Relaxed point defects in Be2Ge2As3P (C2)

Each is one defect in a periodic cell, named by the atoms that it adds and removes. Nearby atoms may have rearranged, and its site needn't be the most stable one. Unless it was free, the lattice is the bulk crystal's, which may come from another functional.

Bi in place of one Be atom (As18Be11BiGe12P6, charge +3), relaxed in r2SCAN:
48
Lattice="5.9919 8.0244 -0.0083 5.9919 -8.0244 -0.0083 4.7479 0 -9.5721" pbc="T T T"
As 10.756 1.44 -9.53
Be 14.928 -0.043 -9.032
Be 8.971 -2.663 -8.923
Be 8.963 2.668 -8.927
As 7.233 1.292 -8.567
As 13.234 3.97 -8.596
As 13.219 -1.366 -8.544
Ge 11.295 5.206 -7.899
Ge 11.387 -5.353 -7.849
Ge 11.349 -0.075 -7.749
P 9.461 -6.656 -7.479
P 9.596 -1.508 -7.205
P 9.558 3.818 -7.191
Ge 7.899 -0.014 -6.661
Ge 7.747 5.196 -6.703
Ge 7.692 -5.351 -6.609
As 6.219 -1.642 -5.962
As 5.859 3.957 -5.86
As 11.872 1.298 -5.839
Be 10.157 -2.656 -5.468
Be 10.144 2.673 -5.456
Bi 4.176 -0.036 -5.423
As 8.402 -3.908 -4.796
As 8.373 1.445 -4.8
As 8.046 6.557 -4.687
Be 6.668 2.743 -4.171
Be 12.484 0.068 -4.096
Be 6.612 -2.745 -4.046
As 10.819 -1.385 -3.752
As 10.845 3.952 -3.762
As 4.943 1.518 -3.416
Ge 8.941 -0.073 -3.003
Ge 8.855 -5.353 -2.91
Ge 8.977 5.188 -2.883
P 7.157 -6.853 -2.379
P 7.193 -1.506 -2.401
P 7.163 3.828 -2.37
Ge 5.395 -5.418 -1.822
Ge 5.399 5.28 -1.831
Ge 5.451 -0.134 -1.697
As 9.494 1.296 -1.105
As 3.501 -1.372 -1.038
As 3.517 4.005 -1.016
Be 7.776 -2.652 -0.67
Be 1.776 -0.002 -0.667
Be 7.764 2.636 -0.672
As 5.988 -3.868 -0.055
As 5.992 6.806 -0.041

Bi in place of one Be atom (As18Be11BiGe12P6, charge +1), loosely relaxed in r2SCAN:
48
Lattice="5.9919 8.0244 -0.0083 5.9919 -8.0244 -0.0083 4.7479 0 -9.5721" pbc="T T T"
As 10.762 1.42 -9.509
Be 14.894 -0.033 -9.071
Be 8.98 -2.676 -8.926
Be 8.968 2.667 -8.91
As 7.219 1.298 -8.567
As 13.189 3.995 -8.584
As 13.232 -1.38 -8.503
P 9.327 -6.341 -7.899
Ge 11.366 -5.307 -7.892
Ge 11.292 5.266 -7.876
Ge 11.355 -0.087 -7.722
P 9.59 -1.522 -7.194
P 9.566 3.839 -7.188
Ge 7.848 -0.057 -6.668
Ge 7.693 -5.323 -6.629
Ge 7.752 5.196 -6.627
As 6.153 -1.609 -5.911
As 5.858 3.922 -5.859
As 11.898 1.281 -5.816
Bi 4.076 0.118 -5.649
Be 10.156 -2.684 -5.459
Be 10.162 2.669 -5.466
As 8.363 1.452 -4.861
As 8.402 -3.926 -4.766
As 8.111 6.543 -4.632
Be 12.51 0.015 -4.089
Be 6.642 2.703 -4.147
Be 6.619 -2.752 -4.049
As 10.814 -1.385 -3.763
As 10.846 3.943 -3.749
As 4.95 1.444 -3.433
Ge 8.919 -0.056 -3.073
Ge 8.919 -5.387 -2.902
Ge 8.965 5.168 -2.87
P 7.171 -6.854 -2.384
P 7.203 -1.495 -2.418
P 7.158 3.795 -2.362
Ge 5.405 -5.416 -1.801
Ge 5.411 5.283 -1.834
Ge 5.45 -0.129 -1.701
As 9.46 1.279 -1.158
As 3.503 -1.382 -1.029
As 3.531 4.012 -1.011
Be 7.83 -2.607 -0.705
Be 1.772 0.003 -0.67
Be 7.749 2.63 -0.659
As 6.056 -3.785 -0.103
As 5.965 6.835 -0.039

Bi in place of one Be atom (As18Be11BiGe12P6, charge -1), loosely relaxed in r2SCAN:
48
Lattice="5.9919 8.0244 -0.0083 5.9919 -8.0244 -0.0083 4.7479 0 -9.5721" pbc="T T T"
As 10.856 -3.868 -9.563
As 10.78 1.414 -9.495
Be 14.846 -0.046 -9.045
Be 9.026 -2.715 -8.9
Be 8.991 2.675 -8.89
As 7.277 1.276 -8.584
As 13.193 4.005 -8.569
As 13.228 -1.396 -8.472
P 9.102 -6.214 -8.133
Ge 11.296 5.28 -7.849
Ge 11.371 -5.487 -7.697
Ge 11.352 -0.102 -7.701
P 9.619 -1.569 -7.166
P 9.564 3.862 -7.159
Ge 7.864 -0.106 -6.685
Ge 7.641 -5.375 -6.606
Ge 7.824 5.311 -6.518
As 6.104 -1.567 -5.894
Bi 4.362 0.501 -5.923
As 11.857 1.248 -5.767
As 5.947 3.994 -5.816
Be 10.188 -2.708 -5.43
Be 10.138 2.663 -5.432
As 8.324 1.425 -4.87
As 8.398 -3.931 -4.754
As 8.406 6.725 -4.633
Be 12.606 -0.037 -4.094
Be 6.64 2.721 -4.111
Be 6.605 -2.747 -4.046
As 10.879 -1.414 -3.765
As 10.835 3.942 -3.712
As 4.943 1.446 -3.465
Ge 8.941 -0.084 -3.097
Ge 8.928 -5.394 -2.894
Ge 8.93 5.196 -2.87
P 7.187 -6.873 -2.372
P 7.201 -1.504 -2.397
P 7.184 3.761 -2.318
Ge 5.429 -5.416 -1.765
Ge 5.439 5.263 -1.812
Ge 5.43 -0.126 -1.712
As 9.47 1.254 -1.177
As 3.517 -1.422 -0.973
As 3.531 4.017 -0.996
Be 7.818 -2.624 -0.666
Be 1.793 -0.017 -0.656
Be 7.783 2.61 -0.632
As 5.951 6.851 -0.014

Bi in place of one Be atom (As18Be11BiGe12P6, charge -3), loosely relaxed in r2SCAN:
48
Lattice="5.9919 8.0244 -0.0083 5.9919 -8.0244 -0.0083 4.7479 0 -9.5721" pbc="T T T"
As 10.754 1.367 -9.544
Be 14.985 -0.054 -9.008
Be 8.997 2.689 -9.014
Be 9.011 -2.656 -8.92
As 7.301 -4.077 -8.561
As 13.264 -1.403 -8.636
As 7.243 1.362 -8.604
Ge 11.357 5.229 -7.881
Ge 11.335 -5.333 -7.805
Ge 11.385 -0.152 -7.774
P 9.562 -6.769 -7.397
P 9.618 3.793 -7.291
P 9.589 -1.514 -7.201
Ge 7.851 0.007 -6.687
Ge 7.842 -5.406 -6.639
Ge 7.956 5.381 -6.609
As 6.053 -1.487 -5.936
As 11.937 1.284 -5.868
As 5.936 4.067 -5.833
Be 10.144 -2.61 -5.455
Be 10.202 2.695 -5.527
Bi 3.587 -0.674 -5.208
As 8.336 1.599 -4.907
As 8.404 -3.904 -4.797
Be 6.604 -2.693 -4.156
Be 6.608 2.765 -4.127
Be 12.377 0.141 -4.014
As 7.207 6.135 -3.989
As 10.539 -1.19 -3.78
As 10.854 3.996 -3.78
As 4.904 1.413 -3.676
Ge 8.736 0.096 -3.034
Ge 8.988 -5.362 -2.941
Ge 8.937 5.116 -2.784
P 7.201 -6.808 -2.357
P 7.123 -1.498 -2.448
P 7.257 3.523 -2.237
Ge 5.662 5.353 -2.043
Ge 5.418 -5.389 -1.809
Ge 5.384 -0.099 -1.817
As 3.625 4.083 -1.105
As 3.525 -1.384 -1.001
As 9.551 1.272 -1.046
Be 7.836 -2.613 -0.772
Be 1.806 0.015 -0.665
Be 7.819 2.513 -0.523
As 6.052 -3.805 -0.076
As 6.043 6.793 -0.058

Bi in place of one Be atom (As18Be11BiGe12P6, charge -2, atomic moments summing to 0.5 μB), loosely relaxed in r2SCAN:
48
Lattice="5.9919 8.0244 -0.0083 5.9919 -8.0244 -0.0083 4.7479 0 -9.5721" pbc="T T T"
As 10.746 1.368 -9.535
Be 14.962 -0.04 -9.044
Be 8.984 2.678 -9.003
Be 9.011 -2.656 -8.909
As 7.287 -4.062 -8.564
As 13.242 -1.391 -8.647
As 7.234 1.342 -8.59
Ge 11.342 5.217 -7.884
Ge 11.366 -5.328 -7.764
Ge 11.376 -0.149 -7.767
P 9.528 -6.739 -7.438
P 9.617 3.771 -7.279
P 9.591 -1.527 -7.188
Ge 7.84 -0.021 -6.679
Ge 7.809 -5.388 -6.637
Ge 7.991 5.393 -6.632
As 6.04 -1.5 -5.944
As 11.934 1.284 -5.863
As 5.99 4.104 -5.815
Be 10.191 2.675 -5.513
Be 10.164 -2.621 -5.45
Bi 3.558 -0.559 -5.338
As 8.333 1.551 -4.889
As 8.418 -3.907 -4.796
Be 6.611 -2.706 -4.162
Be 6.625 2.761 -4.12
Be 12.409 0.142 -4.012
As 7.283 6.16 -4.018
As 10.588 -1.227 -3.768
As 10.858 3.976 -3.776
As 4.906 1.417 -3.659
Ge 8.763 0.047 -3.04
Ge 8.983 -5.362 -2.93
Ge 8.956 5.11 -2.763
P 7.118 -1.492 -2.458
P 7.195 -6.802 -2.351
P 7.245 3.568 -2.238
Ge 5.634 5.346 -2.021
Ge 5.421 -5.383 -1.805
Ge 5.395 -0.083 -1.805
As 9.529 1.282 -1.093
As 3.61 4.075 -1.09
As 3.538 -1.379 -0.996
Be 7.81 -2.628 -0.764
Be 1.8 0.004 -0.661
Be 7.8 2.526 -0.529
As 6.038 -3.83 -0.052
As 6.031 6.79 -0.064

Bi in place of one Be atom (As18Be11BiGe12P6, atomic moments summing to 0.5 μB), loosely relaxed in r2SCAN:
48
Lattice="5.9919 8.0244 -0.0083 5.9919 -8.0244 -0.0083 4.7479 0 -9.5721" pbc="T T T"
As 10.758 1.414 -9.5
Be 14.87 -0.043 -9.058
Be 8.99 -2.702 -8.918
Be 8.961 2.667 -8.9
As 7.227 1.277 -8.566
As 13.189 3.982 -8.579
As 13.221 -1.387 -8.49
P 9.206 -6.236 -8.065
Ge 11.285 5.26 -7.87
Ge 11.355 -5.377 -7.831
Ge 11.339 -0.099 -7.712
P 9.593 -1.556 -7.184
P 9.552 3.843 -7.177
Ge 7.835 -0.1 -6.671
Ge 7.666 -5.349 -6.601
Ge 7.78 5.251 -6.576
As 6.103 -1.607 -5.902
Bi 4.249 0.347 -5.821
As 11.865 1.266 -5.797
As 5.887 3.942 -5.844
Be 10.134 2.663 -5.452
Be 10.165 -2.7 -5.447
As 8.328 1.431 -4.871
As 8.393 -3.923 -4.748
As 8.283 6.671 -4.669
Be 12.559 -0.008 -4.102
Be 6.627 2.698 -4.133
Be 6.599 -2.755 -4.046
As 10.853 -1.405 -3.771
As 10.824 3.942 -3.735
As 4.934 1.43 -3.451
Ge 8.928 -0.078 -3.096
Ge 8.921 -5.397 -2.898
Ge 8.934 5.196 -2.89
P 7.173 -6.863 -2.381
P 7.194 -1.497 -2.414
P 7.164 3.778 -2.352
Ge 5.404 -5.418 -1.79
Ge 5.421 5.27 -1.824
Ge 5.432 -0.131 -1.704
As 9.454 1.256 -1.174
As 3.498 -1.408 -1.006
As 3.523 4.014 -1.005
Be 7.826 -2.606 -0.695
Be 1.772 -0.011 -0.667
Be 7.756 2.611 -0.654
As 6.075 -3.81 -0.068
As 5.953 6.839 -0.027

Bi in place of one Be atom (As18Be11BiGe12P6, charge +2, atomic moments summing to 0.5 μB), relaxed in r2SCAN:
48
Lattice="5.9919 8.0244 -0.0083 5.9919 -8.0244 -0.0083 4.7479 0 -9.5721" pbc="T T T"
As 10.764 1.425 -9.506
Be 14.912 -0.027 -9.059
Be 8.971 -2.664 -8.924
Be 8.968 2.668 -8.919
As 7.227 1.296 -8.566
As 13.214 3.98 -8.599
As 13.227 -1.369 -8.527
Ge 11.37 -5.337 -7.87
Ge 11.297 5.23 -7.885
Ge 11.358 -0.084 -7.726
P 9.429 -6.58 -7.589
P 9.598 -1.512 -7.199
P 9.563 3.825 -7.189
Ge 7.878 -0.037 -6.666
Ge 7.748 5.193 -6.671
Ge 7.698 -5.338 -6.626
As 6.225 -1.654 -5.945
As 5.855 3.94 -5.865
As 11.891 1.295 -5.827
Be 10.154 -2.669 -5.461
Bi 4.147 -0.003 -5.47
Be 10.153 2.67 -5.458
As 8.407 -3.928 -4.776
As 8.37 1.444 -4.824
As 8.037 6.525 -4.654
Be 6.666 2.736 -4.159
Be 12.493 0.046 -4.089
Be 6.626 -2.758 -4.043
As 10.811 -1.382 -3.752
As 10.844 3.953 -3.757
As 4.97 1.51 -3.385
Ge 8.923 -0.073 -3.029
Ge 8.893 -5.375 -2.899
Ge 8.969 5.183 -2.875
P 7.167 -6.857 -2.377
P 7.194 -1.504 -2.401
P 7.166 3.814 -2.361
Ge 5.399 -5.421 -1.822
Ge 5.402 5.278 -1.83
Ge 5.454 -0.127 -1.689
As 9.478 1.29 -1.133
As 3.504 -1.371 -1.034
As 3.516 4.011 -1.006
Be 7.792 -2.633 -0.674
Be 1.774 -0.002 -0.664
Be 7.758 2.627 -0.663
As 6.004 -3.841 -0.076
As 5.981 6.813 -0.038

Bi in place of one Be atom (As18Be11BiGe12P6, charge +3), relaxed in HSE06:
48
Lattice="5.9919 8.0244 -0.0083 5.9919 -8.0244 -0.0083 4.7479 0 -9.5721" pbc="T T T"
As 10.756 1.441 -9.531
Be 14.93 -0.042 -9.027
Be 8.97 -2.663 -8.923
Be 8.964 2.669 -8.929
As 7.234 1.295 -8.569
As 13.235 3.97 -8.596
As 13.218 -1.365 -8.55
Ge 11.293 5.207 -7.9
Ge 11.387 -5.351 -7.846
Ge 11.346 -0.076 -7.751
P 9.462 -6.66 -7.466
P 9.594 -1.51 -7.204
P 9.561 3.814 -7.191
Ge 7.9 -0.011 -6.662
Ge 7.751 5.198 -6.708
Ge 7.689 -5.35 -6.607
As 6.212 -1.634 -5.962
As 5.861 3.962 -5.857
As 11.869 1.296 -5.839
Be 10.157 -2.655 -5.465
Be 10.144 2.672 -5.453
Bi 4.169 -0.035 -5.423
As 8.4 -3.904 -4.796
As 8.374 1.445 -4.797
As 8.054 6.559 -4.692
Be 6.666 2.74 -4.172
Be 12.488 0.065 -4.1
Be 6.61 -2.742 -4.049
As 10.822 -1.382 -3.753
As 10.847 3.951 -3.761
As 4.941 1.513 -3.422
Ge 8.942 -0.073 -2.999
Ge 8.852 -5.354 -2.912
Ge 8.978 5.187 -2.884
P 7.158 -6.857 -2.379
P 7.195 -1.507 -2.401
P 7.162 3.826 -2.373
Ge 5.396 -5.422 -1.82
Ge 5.4 5.281 -1.833
Ge 5.453 -0.135 -1.698
As 9.494 1.295 -1.098
As 3.501 -1.373 -1.037
As 3.517 4.005 -1.016
Be 7.775 -2.655 -0.67
Be 1.777 -0.002 -0.665
Be 7.765 2.637 -0.673
As 5.986 -3.868 -0.055
As 5.992 6.807 -0.042

Bi in place of one Be atom (As18Be11BiGe12P6, charge +2, atomic moments summing to 0.5 μB), relaxed in HSE06:
48
Lattice="5.9919 8.0244 -0.0083 5.9919 -8.0244 -0.0083 4.7479 0 -9.5721" pbc="T T T"
As 10.763 1.425 -9.509
Be 14.913 -0.027 -9.055
Be 8.97 -2.665 -8.924
Be 8.968 2.667 -8.922
As 7.227 1.297 -8.567
As 13.215 3.979 -8.6
As 13.225 -1.368 -8.531
Ge 11.369 -5.334 -7.869
Ge 11.295 5.229 -7.885
Ge 11.354 -0.084 -7.727
P 9.427 -6.582 -7.584
P 9.596 -1.515 -7.197
P 9.564 3.821 -7.189
Ge 7.879 -0.035 -6.665
Ge 7.752 5.195 -6.676
Ge 7.693 -5.336 -6.625
As 6.218 -1.65 -5.943
As 5.858 3.945 -5.864
As 11.888 1.293 -5.826
Be 10.154 -2.668 -5.458
Bi 4.143 0.002 -5.469
Be 10.153 2.669 -5.455
As 8.404 -3.923 -4.778
As 8.371 1.444 -4.821
As 8.046 6.527 -4.659
Be 6.665 2.734 -4.161
Be 12.499 0.044 -4.092
Be 6.623 -2.756 -4.045
As 10.816 -1.38 -3.754
As 10.845 3.951 -3.756
As 4.971 1.509 -3.387
Ge 8.927 -0.071 -3.025
Ge 8.891 -5.375 -2.901
Ge 8.969 5.183 -2.873
P 7.168 -6.86 -2.377
P 7.198 -1.504 -2.401
P 7.165 3.811 -2.363
Ge 5.4 -5.424 -1.82
Ge 5.404 5.277 -1.832
Ge 5.456 -0.13 -1.69
As 9.478 1.289 -1.125
As 3.504 -1.372 -1.03
As 3.517 4.011 -1.007
Be 7.792 -2.636 -0.675
Be 1.774 -0.002 -0.662
Be 7.758 2.627 -0.663
As 6.003 -3.84 -0.078
As 5.981 6.813 -0.039

Bi in place of one Be atom (As18Be11BiGe12P6, charge +1), relaxed in HSE06:
48
Lattice="5.9919 8.0244 -0.0083 5.9919 -8.0244 -0.0083 4.7479 0 -9.5721" pbc="T T T"
As 10.761 1.413 -9.507
Be 14.895 -0.028 -9.073
Be 8.979 -2.673 -8.927
Be 8.971 2.669 -8.917
As 7.224 1.3 -8.573
As 13.195 3.993 -8.593
As 13.23 -1.378 -8.51
P 9.335 -6.355 -7.882
Ge 11.37 -5.304 -7.893
Ge 11.292 5.267 -7.876
Ge 11.351 -0.09 -7.718
P 9.587 -1.521 -7.192
P 9.569 3.837 -7.192
Ge 7.846 -0.055 -6.671
Ge 7.689 -5.319 -6.634
Ge 7.757 5.2 -6.635
As 6.153 -1.612 -5.908
As 5.857 3.93 -5.861
As 11.896 1.283 -5.819
Bi 4.073 0.117 -5.635
Be 10.154 -2.681 -5.455
Be 10.16 2.67 -5.465
As 8.365 1.45 -4.861
As 8.401 -3.924 -4.765
As 8.109 6.542 -4.637
Be 6.647 2.707 -4.153
Be 12.517 0.02 -4.093
Be 6.618 -2.753 -4.049
As 10.819 -1.38 -3.765
As 10.843 3.944 -3.75
As 4.961 1.454 -3.424
Ge 8.918 -0.055 -3.07
Ge 8.92 -5.39 -2.903
Ge 8.961 5.17 -2.869
P 7.173 -6.855 -2.381
P 7.206 -1.496 -2.415
P 7.157 3.79 -2.362
Ge 5.401 -5.419 -1.802
Ge 5.412 5.281 -1.836
Ge 5.451 -0.133 -1.704
As 9.456 1.277 -1.15
As 3.503 -1.381 -1.028
As 3.527 4.014 -1.012
Be 7.823 -2.61 -0.701
Be 1.773 0.001 -0.669
Be 7.746 2.626 -0.657
As 6.046 -3.792 -0.102
As 5.966 6.832 -0.041

Bi in place of one Be atom (As18Be11BiGe12P6, atomic moments summing to 0.5 μB), relaxed in HSE06:
48
Lattice="5.9919 8.0244 -0.0083 5.9919 -8.0244 -0.0083 4.7479 0 -9.5721" pbc="T T T"
As 10.755 1.409 -9.504
Be 14.871 -0.039 -9.059
Be 8.987 -2.695 -8.918
Be 8.96 2.664 -8.903
As 7.221 1.279 -8.568
As 13.189 3.983 -8.581
As 13.218 -1.384 -8.498
P 9.217 -6.237 -8.068
Ge 11.284 5.258 -7.869
Ge 11.358 -5.359 -7.838
Ge 11.338 -0.097 -7.713
P 9.593 -1.551 -7.182
P 9.553 3.84 -7.181
Ge 7.832 -0.097 -6.673
Ge 7.665 -5.348 -6.609
Ge 7.777 5.246 -6.591
As 6.115 -1.62 -5.899
Bi 4.251 0.352 -5.801
As 11.867 1.266 -5.799
As 5.885 3.943 -5.84
Be 10.137 2.663 -5.454
Be 10.164 -2.698 -5.444
As 8.333 1.429 -4.873
As 8.397 -3.929 -4.751
As 8.277 6.667 -4.686
Be 12.564 -0.007 -4.104
Be 6.633 2.698 -4.131
Be 6.604 -2.763 -4.043
As 10.856 -1.402 -3.772
As 10.823 3.94 -3.737
As 4.948 1.441 -3.417
Ge 8.93 -0.076 -3.095
Ge 8.918 -5.398 -2.893
Ge 8.935 5.205 -2.898
P 7.168 -6.862 -2.379
P 7.2 -1.502 -2.411
P 7.17 3.784 -2.353
Ge 5.397 -5.419 -1.789
Ge 5.422 5.269 -1.828
Ge 5.432 -0.146 -1.697
As 9.449 1.256 -1.167
As 3.49 -1.408 -1.006
As 3.524 4.014 -1.003
Be 7.82 -2.614 -0.69
Be 1.766 -0.011 -0.665
Be 7.751 2.613 -0.651
As 6.064 -3.81 -0.072
As 5.95 6.833 -0.028

Bi in place of one Be atom (As18Be11BiGe12P6, charge -1), relaxed in HSE06:
48
Lattice="5.9919 8.0244 -0.0083 5.9919 -8.0244 -0.0083 4.7479 0 -9.5721" pbc="T T T"
As 10.848 -3.874 -9.561
As 10.774 1.407 -9.5
Be 14.845 -0.039 -9.048
Be 9.026 -2.708 -8.901
Be 8.993 2.676 -8.892
As 7.277 1.279 -8.587
As 13.195 4.008 -8.567
As 13.229 -1.395 -8.479
P 9.116 -6.21 -8.146
Ge 11.292 5.28 -7.849
Ge 11.379 -5.482 -7.699
Ge 11.352 -0.102 -7.704
P 9.617 -1.562 -7.164
P 9.562 3.86 -7.159
Ge 7.857 -0.102 -6.686
Ge 7.647 -5.377 -6.611
Ge 7.82 5.308 -6.525
As 6.11 -1.578 -5.891
Bi 4.362 0.506 -5.91
As 11.861 1.247 -5.771
As 5.941 3.993 -5.815
Be 10.186 -2.704 -5.427
Be 10.141 2.662 -5.433
As 8.328 1.426 -4.872
As 8.4 -3.936 -4.757
As 8.404 6.725 -4.646
Be 12.611 -0.038 -4.095
Be 6.644 2.724 -4.109
Be 6.606 -2.753 -4.043
As 10.88 -1.408 -3.763
As 10.83 3.941 -3.712
As 4.958 1.451 -3.435
Ge 8.941 -0.083 -3.098
Ge 8.93 -5.396 -2.892
Ge 8.924 5.203 -2.882
P 7.185 -6.869 -2.373
P 7.207 -1.508 -2.394
P 7.188 3.763 -2.315
Ge 5.425 -5.415 -1.764
Ge 5.444 5.264 -1.813
Ge 5.43 -0.143 -1.705
As 9.465 1.256 -1.176
As 3.508 -1.425 -0.978
As 3.533 4.018 -0.995
Be 7.812 -2.634 -0.66
Be 1.789 -0.015 -0.657
Be 7.778 2.611 -0.624
As 5.95 6.849 -0.014

Bi in place of one Be atom (As18Be11BiGe12P6, charge -2, atomic moments summing to 0.5 μB), relaxed in HSE06:
48
Lattice="5.9919 8.0244 -0.0083 5.9919 -8.0244 -0.0083 4.7479 0 -9.5721" pbc="T T T"
As 10.748 1.367 -9.541
Be 14.963 -0.035 -9.044
Be 8.987 2.675 -9.008
Be 9.013 -2.654 -8.896
As 13.242 -1.387 -8.65
As 7.288 -4.065 -8.569
As 7.228 1.35 -8.597
Ge 11.34 5.212 -7.887
Ge 11.365 -5.317 -7.768
Ge 11.375 -0.145 -7.764
P 9.531 -6.73 -7.44
P 9.612 3.767 -7.284
P 9.59 -1.521 -7.175
Ge 7.838 -0.012 -6.687
Ge 7.806 -5.387 -6.635
Ge 7.987 5.392 -6.639
As 6.056 -1.514 -5.952
As 11.936 1.278 -5.857
As 5.99 4.097 -5.82
Be 10.191 2.673 -5.514
Be 10.167 -2.628 -5.446
Bi 3.557 -0.57 -5.354
As 8.335 1.544 -4.884
As 8.418 -3.912 -4.794
Be 6.612 -2.707 -4.16
Be 6.62 2.756 -4.121
Be 12.417 0.13 -4.003
As 7.287 6.153 -4.012
As 10.599 -1.238 -3.765
As 10.854 3.98 -3.778
As 4.896 1.414 -3.666
Ge 8.766 0.047 -3.034
Ge 8.981 -5.359 -2.923
Ge 8.963 5.117 -2.747
P 7.122 -1.49 -2.459
P 7.191 -6.799 -2.347
P 7.243 3.582 -2.246
Ge 5.624 5.34 -2.02
Ge 5.419 -5.375 -1.807
Ge 5.394 -0.083 -1.813
As 9.528 1.287 -1.091
As 3.615 4.083 -1.085
As 3.545 -1.375 -0.977
Be 7.81 -2.626 -0.765
Be 1.796 0.001 -0.66
Be 7.796 2.533 -0.541
As 6.037 -3.825 -0.05
As 6.027 6.782 -0.066

Bi in place of one Be atom (As18Be11BiGe12P6, charge -3), relaxed in HSE06:
48
Lattice="5.9919 8.0244 -0.0083 5.9919 -8.0244 -0.0083 4.7479 0 -9.5721" pbc="T T T"
As 10.756 1.361 -9.547
Be 14.987 -0.048 -9.005
Be 9.001 2.686 -9.018
Be 9.014 -2.653 -8.912
As 7.301 -4.076 -8.564
As 13.267 -1.403 -8.633
As 7.236 1.373 -8.614
Ge 11.355 5.225 -7.883
Ge 11.333 -5.313 -7.821
Ge 11.387 -0.152 -7.769
P 9.575 -6.758 -7.4
P 9.613 3.792 -7.296
P 9.586 -1.509 -7.192
Ge 7.847 0.015 -6.7
Ge 7.842 -5.41 -6.643
Ge 7.952 5.379 -6.603
As 6.068 -1.498 -5.945
As 11.94 1.278 -5.863
As 5.935 4.062 -5.84
Be 10.145 -2.615 -5.452
Be 10.201 2.694 -5.533
Bi 3.589 -0.691 -5.191
As 8.335 1.594 -4.909
As 8.405 -3.913 -4.798
Be 6.608 -2.694 -4.156
Be 6.602 2.758 -4.131
Be 12.384 0.128 -4.007
As 7.2 6.121 -3.963
As 10.542 -1.205 -3.772
As 10.849 4 -3.787
As 4.892 1.407 -3.679
Ge 8.739 0.103 -3.034
Ge 8.984 -5.358 -2.932
Ge 8.947 5.111 -2.764
P 7.13 -1.489 -2.453
P 7.191 -6.802 -2.354
P 7.248 3.53 -2.242
Ge 5.66 5.348 -2.041
Ge 5.41 -5.378 -1.813
Ge 5.385 -0.096 -1.826
As 3.634 4.09 -1.101
As 3.531 -1.379 -0.989
As 9.547 1.272 -1.045
Be 7.841 -2.605 -0.776
Be 1.802 0.014 -0.666
Be 7.815 2.518 -0.53
As 6.053 -3.791 -0.087
As 6.04 6.786 -0.063
